Relaxed structures from a DFT study of Ti(N(CH3)2) adsorbed on N/Ti-terminated TiN(100)

They can include metastable forms and reference structures, such as a clean host or a free molecule. Learned potentials proposed many of the starting structures, and made any amorphous part.

A slab (C2H6N49Ti49, net moment 1 μB), relaxed in rev-vdW-DF2 with the first 48 atoms held:
106
Lattice="10.7848 0 0 -4.148 9.9552 0 0 0 25" pbc="T T F"
N 0.01 0 6
Ti 2.084 0.415 6
N 4.158 0.83 6
Ti 6.232 1.244 6
N 8.306 1.659 6
Ti -0.405 2.074 6
N 1.669 2.489 6
Ti 3.743 2.904 6
N 5.817 3.318 6
Ti 7.891 3.733 6
N -0.82 4.148 6
Ti 1.254 4.563 6
N 3.328 4.978 6
Ti 5.402 5.392 6
N 7.476 5.807 6
Ti -1.234 6.222 6
N 0.84 6.637 6
Ti 2.914 7.052 6
N 4.988 7.466 6
Ti 7.062 7.881 6
N -1.649 8.296 6
Ti 0.425 8.711 6
N 2.499 9.126 6
Ti 4.573 9.54 6
Ti 0.01 0 8.115
N 2.084 0.415 8.115
Ti 4.158 0.83 8.115
N 6.232 1.244 8.115
Ti 8.306 1.659 8.115
N -0.405 2.074 8.115
Ti 1.669 2.489 8.115
N 3.743 2.904 8.115
Ti 5.817 3.318 8.115
N 7.891 3.733 8.115
Ti -0.82 4.148 8.115
N 1.254 4.563 8.115
Ti 3.328 4.978 8.115
N 5.402 5.392 8.115
Ti 7.476 5.807 8.115
N -1.234 6.222 8.115
Ti 0.84 6.637 8.115
N 2.914 7.052 8.115
Ti 4.988 7.466 8.115
N 7.062 7.881 8.115
Ti -1.649 8.296 8.115
N 0.425 8.711 8.115
Ti 2.499 9.126 8.115
N 4.573 9.54 8.115
N 0.009 0 10.24
Ti 2.09 0.415 10.209
N 4.156 0.829 10.24
Ti 6.23 1.232 10.217
N 8.306 1.658 10.239
Ti -0.404 2.075 10.21
N 1.668 2.487 10.237
Ti 3.74 2.91 10.219
N 5.817 3.322 10.239
Ti 7.889 3.74 10.211
N -0.822 4.147 10.237
Ti 1.258 4.571 10.22
Ti 5.385 5.416 10.232
N 7.474 5.808 10.239
Ti -1.228 6.223 10.217
N 4.988 7.466 10.245
Ti 7.035 7.872 10.233
N -1.651 8.296 10.242
Ti 0.449 8.703 10.229
N 2.499 9.124 10.243
Ti 4.558 9.513 10.235
N 3.327 4.98 10.258
N 0.844 6.639 10.254
Ti 2.925 7.062 10.324
Ti 0.013 0.018 12.229
Ti 4.137 0.837 12.233
Ti 8.319 1.677 12.227
Ti 1.654 2.481 12.229
Ti 5.829 3.315 12.225
Ti -0.824 4.13 12.229
Ti 7.495 5.792 12.229
Ti -1.656 8.308 12.231
Ti 3.325 4.9 12.292
Ti 0.76 6.599 12.285
Ti 2.468 9.224 12.3
N 2.082 0.416 12.381
N 6.227 1.264 12.395
N -0.408 2.072 12.385
N 3.738 2.901 12.394
N 7.889 3.732 12.384
N 1.239 4.54 12.366
N 5.415 5.375 12.351
N -1.24 6.216 12.392
N 2.91 7.063 12.396
Ti 5.074 7.471 12.355
N 7.087 7.887 12.389
N 0.406 8.722 12.38
N 4.588 9.57 12.358
Ti 2.999 7.278 14.259
N 4.987 7.393 14.662
H 5.556 5.373 14.872
H 6.908 6.545 15.027
H 6.279 9.062 15.011
H 4.535 9.447 14.963
C 5.834 6.362 15.258
C 5.268 8.69 15.291
H 5.741 6.353 16.361
H 5.241 8.619 16.395

A slab (C2H6N49Ti49), relaxed in rev-vdW-DF2 with the first 48 atoms held:
106
Lattice="10.7848 0 0 -4.148 9.9552 0 0 0 25" pbc="T T F"
N 0.01 0 6
Ti 2.084 0.415 6
N 4.158 0.83 6
Ti 6.232 1.244 6
N 8.306 1.659 6
Ti -0.405 2.074 6
N 1.669 2.489 6
Ti 3.743 2.904 6
N 5.817 3.318 6
Ti 7.891 3.733 6
N -0.82 4.148 6
Ti 1.254 4.563 6
N 3.328 4.978 6
Ti 5.402 5.392 6
N 7.476 5.807 6
Ti -1.234 6.222 6
N 0.84 6.637 6
Ti 2.914 7.052 6
N 4.988 7.466 6
Ti 7.062 7.881 6
N -1.649 8.296 6
Ti 0.425 8.711 6
N 2.499 9.126 6
Ti 4.573 9.54 6
Ti 0.01 0 8.115
N 2.084 0.415 8.115
Ti 4.158 0.83 8.115
N 6.232 1.244 8.115
Ti 8.306 1.659 8.115
N -0.405 2.074 8.115
Ti 1.669 2.489 8.115
N 3.743 2.904 8.115
Ti 5.817 3.318 8.115
N 7.891 3.733 8.115
Ti -0.82 4.148 8.115
N 1.254 4.563 8.115
Ti 3.328 4.978 8.115
N 5.402 5.392 8.115
Ti 7.476 5.807 8.115
N -1.234 6.222 8.115
Ti 0.84 6.637 8.115
N 2.914 7.052 8.115
Ti 4.988 7.466 8.115
N 7.062 7.881 8.115
Ti -1.649 8.296 8.115
N 0.425 8.711 8.115
Ti 2.499 9.126 8.115
N 4.573 9.54 8.115
N 0.002 0.005 10.218
Ti 6.209 1.244 10.214
N 8.289 1.67 10.231
Ti -0.404 2.079 10.2
Ti 3.734 2.889 10.223
N 5.811 3.323 10.239
Ti 7.883 3.754 10.213
N -0.82 4.148 10.233
Ti 1.262 4.542 10.213
N 3.335 4.973 10.239
Ti 5.412 5.407 10.223
Ti -1.235 6.217 10.2
N 0.857 6.626 10.231
Ti 2.936 7.052 10.214
N -1.642 8.291 10.218
Ti 0.429 8.714 10.2
N 2.499 9.126 10.234
Ti 4.568 9.537 10.2
Ti 2.071 0.396 10.306
N 4.148 0.82 10.259
N 1.664 2.476 10.258
N 7.481 5.82 10.259
N 4.998 7.476 10.259
Ti 7.075 7.9 10.306
Ti 10.591 0.137 12.231
Ti 8.237 1.705 12.222
Ti 5.799 3.331 12.232
Ti -0.82 4.148 12.224
Ti 3.347 4.965 12.232
Ti 0.909 6.591 12.222
Ti -1.446 8.159 12.231
Ti 2.499 9.126 12.224
Ti 4.192 0.842 12.262
Ti 1.668 2.526 12.261
Ti 7.477 5.771 12.261
Ti 4.953 7.454 12.263
N 6.211 1.249 12.385
N -0.447 2.111 12.374
N 3.734 2.89 12.402
N 7.879 3.75 12.385
N 1.267 4.546 12.385
N 5.412 5.406 12.402
N -1.193 6.184 12.374
N 2.935 7.047 12.385
N 0.474 8.687 12.373
N 4.523 9.565 12.373
N 2.041 0.354 12.558
N 7.105 7.942 12.559
Ti -2.893 9.127 14.03
N -2.883 9.138 15.97
H 2.154 1.088 16.088
H 7.018 7.235 16.149
C 1.782 0.287 16.75
C 7.4 8.053 16.785
H 1.005 0.732 17.404
H -2.596 7.625 17.436
H 6.569 8.38 17.443
H -1.524 9.93 17.401

A slab (C2H6N49Ti49, net moment 1.4 μB), relaxed in rev-vdW-DF2 with the first 48 atoms held:
106
Lattice="10.7848 0 0 -4.148 9.9552 0 0 0 25" pbc="T T F"
N 0.01 0 6
Ti 2.084 0.415 6
N 4.158 0.83 6
Ti 6.232 1.244 6
N 8.306 1.659 6
Ti -0.405 2.074 6
N 1.669 2.489 6
Ti 3.743 2.904 6
N 5.817 3.318 6
Ti 7.891 3.733 6
N -0.82 4.148 6
Ti 1.254 4.563 6
N 3.328 4.978 6
Ti 5.402 5.392 6
N 7.476 5.807 6
Ti -1.234 6.222 6
N 0.84 6.637 6
Ti 2.914 7.052 6
N 4.988 7.466 6
Ti 7.062 7.881 6
N -1.649 8.296 6
Ti 0.425 8.711 6
N 2.499 9.126 6
Ti 4.573 9.54 6
Ti 0.01 0 8.115
N 2.084 0.415 8.115
Ti 4.158 0.83 8.115
N 6.232 1.244 8.115
Ti 8.306 1.659 8.115
N -0.405 2.074 8.115
Ti 1.669 2.489 8.115
N 3.743 2.904 8.115
Ti 5.817 3.318 8.115
N 7.891 3.733 8.115
Ti -0.82 4.148 8.115
N 1.254 4.563 8.115
Ti 3.328 4.978 8.115
N 5.402 5.392 8.115
Ti 7.476 5.807 8.115
N -1.234 6.222 8.115
Ti 0.84 6.637 8.115
N 2.914 7.052 8.115
Ti 4.988 7.466 8.115
N 7.062 7.881 8.115
Ti -1.649 8.296 8.115
N 0.425 8.711 8.115
Ti 2.499 9.126 8.115
N 4.573 9.54 8.115
Ti 2.085 0.408 10.219
N 4.159 0.83 10.24
Ti 6.232 1.244 10.211
N 8.306 1.659 10.239
Ti -0.404 2.082 10.219
N 1.671 2.489 10.242
Ti 3.741 2.904 10.214
N 5.817 3.317 10.239
Ti 7.9 3.745 10.226
Ti 1.239 4.569 10.229
N 3.328 4.975 10.241
Ti 5.409 5.395 10.218
N 0.839 6.635 10.247
Ti 2.909 7.05 10.218
N 4.989 7.468 10.241
Ti 7.076 7.872 10.229
Ti 0.416 8.701 10.225
N 2.499 9.127 10.239
Ti 4.575 9.54 10.213
N -4.139 9.954 10.242
N -0.819 4.149 10.251
N 7.478 5.809 10.251
Ti -1.232 6.222 10.309
N -1.65 8.295 10.252
Ti 10.781 0.001 12.234
Ti 4.171 0.836 12.233
Ti 8.294 1.653 12.232
Ti 1.684 2.487 12.235
Ti 5.816 3.303 12.232
Ti 3.337 4.964 12.232
Ti 4.981 7.48 12.233
Ti 2.5 9.141 12.23
Ti -0.804 4.073 12.29
Ti 7.393 5.79 12.279
Ti 0.915 6.652 12.274
Ti -1.663 8.37 12.289
N 2.084 0.421 12.393
N 6.232 1.244 12.385
N -0.405 2.067 12.393
N 3.744 2.902 12.382
N 7.876 3.713 12.374
N 1.276 4.551 12.373
N 5.394 5.389 12.393
N -1.233 6.222 12.385
N 2.921 7.055 12.391
N 7.042 7.893 12.376
N 0.44 8.731 12.372
N 4.572 9.541 12.382
Ti -1.143 6.23 14.313
H 2.069 6.804 15.231
N 0.084 6.438 15.763
C 1.452 6.678 16.135
H -1.864 6.072 16.511
H 1.874 5.836 16.722
H 1.559 7.593 16.753
C -0.82 6.257 16.881
H -0.565 5.38 17.509
H -0.888 7.15 17.535

A slab (C2H6N49Ti49, net moment 1.4 μB), relaxed in rev-vdW-DF2 with the first 48 atoms held:
106
Lattice="10.7848 0 0 -4.148 9.9552 0 0 0 25" pbc="T T F"
N 0.01 0 6
Ti 2.084 0.415 6
N 4.158 0.83 6
Ti 6.232 1.244 6
N 8.306 1.659 6
Ti -0.405 2.074 6
N 1.669 2.489 6
Ti 3.743 2.904 6
N 5.817 3.318 6
Ti 7.891 3.733 6
N -0.82 4.148 6
Ti 1.254 4.563 6
N 3.328 4.978 6
Ti 5.402 5.392 6
N 7.476 5.807 6
Ti -1.234 6.222 6
N 0.84 6.637 6
Ti 2.914 7.052 6
N 4.988 7.466 6
Ti 7.062 7.881 6
N -1.649 8.296 6
Ti 0.425 8.711 6
N 2.499 9.126 6
Ti 4.573 9.54 6
Ti 0.01 0 8.115
N 2.084 0.415 8.115
Ti 4.158 0.83 8.115
N 6.232 1.244 8.115
Ti 8.306 1.659 8.115
N -0.405 2.074 8.115
Ti 1.669 2.489 8.115
N 3.743 2.904 8.115
Ti 5.817 3.318 8.115
N 7.891 3.733 8.115
Ti -0.82 4.148 8.115
N 1.254 4.563 8.115
Ti 3.328 4.978 8.115
N 5.402 5.392 8.115
Ti 7.476 5.807 8.115
N -1.234 6.222 8.115
Ti 0.84 6.637 8.115
N 2.914 7.052 8.115
Ti 4.988 7.466 8.115
N 7.062 7.881 8.115
Ti -1.649 8.296 8.115
N 0.425 8.711 8.115
Ti 2.499 9.126 8.115
N 4.573 9.54 8.115
N 0.01 0 10.239
Ti 2.085 0.413 10.213
N 4.157 0.828 10.241
Ti 6.232 1.238 10.218
N 8.307 1.66 10.239
Ti -0.405 2.074 10.211
N 1.668 2.488 10.239
Ti 3.743 2.908 10.218
N 5.819 3.32 10.241
Ti 7.891 3.735 10.214
N -0.82 4.147 10.24
Ti 1.26 4.575 10.225
N 3.33 4.979 10.247
Ti 5.391 5.404 10.229
N 7.476 5.806 10.242
Ti -1.228 6.224 10.219
Ti 7.055 7.878 10.219
N -1.649 8.297 10.241
Ti 0.439 8.701 10.229
Ti 4.566 9.527 10.226
N 0.84 6.638 10.251
Ti 2.914 7.05 10.309
N 4.987 7.465 10.252
N 2.498 9.124 10.251
Ti 0.011 0.014 12.232
Ti 4.143 0.831 12.233
Ti 8.32 1.666 12.232
Ti 1.655 2.482 12.23
Ti 5.833 3.316 12.232
Ti -0.821 4.134 12.233
Ti 7.484 5.794 12.235
Ti -1.656 8.308 12.234
Ti 3.344 4.902 12.274
Ti 0.765 6.622 12.289
Ti 5.062 7.48 12.29
Ti 2.482 9.209 12.279
N 2.082 0.415 12.382
N 6.231 1.253 12.393
N -0.405 2.074 12.385
N 3.743 2.896 12.391
N 7.893 3.733 12.382
N 1.242 4.541 12.372
N 5.422 5.377 12.373
N -1.241 6.22 12.393
N 2.914 7.05 12.385
N 7.068 7.884 12.393
N 0.405 8.725 12.375
N 4.585 9.561 12.375
Ti 2.925 6.959 14.312
H 3.502 3.746 15.223
N 3.123 5.728 15.76
C 3.356 4.357 16.128
H 2.725 7.668 16.513
H 2.503 3.931 16.695
H 4.26 4.247 16.763
C 2.913 6.623 16.88
H 2.027 6.356 17.489
H 3.793 6.696 17.55

A slab (C2H6N49Ti49), relaxed in rev-vdW-DF2 with the first 48 atoms held:
106
Lattice="10.7848 0 0 -4.148 9.9552 0 0 0 25" pbc="T T F"
N 0.01 0 6
Ti 2.084 0.415 6
N 4.158 0.83 6
Ti 6.232 1.244 6
N 8.306 1.659 6
Ti -0.405 2.074 6
N 1.669 2.489 6
Ti 3.743 2.904 6
N 5.817 3.318 6
Ti 7.891 3.733 6
N -0.82 4.148 6
Ti 1.254 4.563 6
N 3.328 4.978 6
Ti 5.402 5.392 6
N 7.476 5.807 6
Ti -1.234 6.222 6
N 0.84 6.637 6
Ti 2.914 7.052 6
N 4.988 7.466 6
Ti 7.062 7.881 6
N -1.649 8.296 6
Ti 0.425 8.711 6
N 2.499 9.126 6
Ti 4.573 9.54 6
Ti 0.01 0 8.115
N 2.084 0.415 8.115
Ti 4.158 0.83 8.115
N 6.232 1.244 8.115
Ti 8.306 1.659 8.115
N -0.405 2.074 8.115
Ti 1.669 2.489 8.115
N 3.743 2.904 8.115
Ti 5.817 3.318 8.115
N 7.891 3.733 8.115
Ti -0.82 4.148 8.115
N 1.254 4.563 8.115
Ti 3.328 4.978 8.115
N 5.402 5.392 8.115
Ti 7.476 5.807 8.115
N -1.234 6.222 8.115
Ti 0.84 6.637 8.115
N 2.914 7.052 8.115
Ti 4.988 7.466 8.115
N 7.062 7.881 8.115
Ti -1.649 8.296 8.115
N 0.425 8.711 8.115
Ti 2.499 9.126 8.115
N 4.573 9.54 8.115
Ti 2.107 0.415 10.214
N 8.314 1.654 10.217
Ti -0.4 2.077 10.2
N 1.669 2.489 10.233
Ti 3.739 2.901 10.2
N 5.81 3.323 10.218
Ti 1.232 4.562 10.214
N 3.311 4.989 10.231
Ti 5.403 5.397 10.2
Ti -1.244 6.207 10.223
N 0.833 6.641 10.239
Ti 2.906 7.073 10.214
N 4.988 7.466 10.233
Ti 7.07 7.86 10.214
N -1.643 8.292 10.24
Ti 0.434 8.725 10.223
Ti 4.572 9.535 10.2
N -4.121 9.944 10.231
N 4.168 0.839 10.259
Ti 6.245 1.263 10.306
Ti 7.878 3.715 10.306
N -0.83 4.139 10.259
N 7.472 5.794 10.259
N 2.504 9.138 10.259
Ti 8.511 1.522 12.23
Ti 1.669 2.489 12.224
Ti 5.613 3.455 12.232
Ti 3.259 5.023 12.222
Ti 0.821 6.649 12.232
Ti 4.988 7.466 12.224
Ti -1.63 8.284 12.232
Ti -4.069 9.909 12.222
Ti 4.123 0.817 12.262
Ti -0.785 4.161 12.262
Ti 7.475 5.844 12.262
Ti 2.5 9.089 12.261
N 2.105 0.41 12.385
N -0.354 2.05 12.373
N 3.693 2.928 12.373
N 1.233 4.567 12.385
N 5.361 5.429 12.374
N -1.243 6.208 12.402
N 2.901 7.069 12.385
N 7.074 7.864 12.385
N 0.434 8.724 12.402
N 4.614 9.503 12.374
N 6.274 1.306 12.559
N 7.849 3.671 12.56
Ti 7.064 2.483 14.03
H 6.007 0.622 16.023
N 7.083 2.433 15.969
H 8.162 4.224 16.212
C 6.467 1.353 16.711
C 7.707 3.423 16.819
H 7.204 0.805 17.333
H 5.669 1.719 17.388
H 8.51 2.983 17.445
H 6.976 3.899 17.504
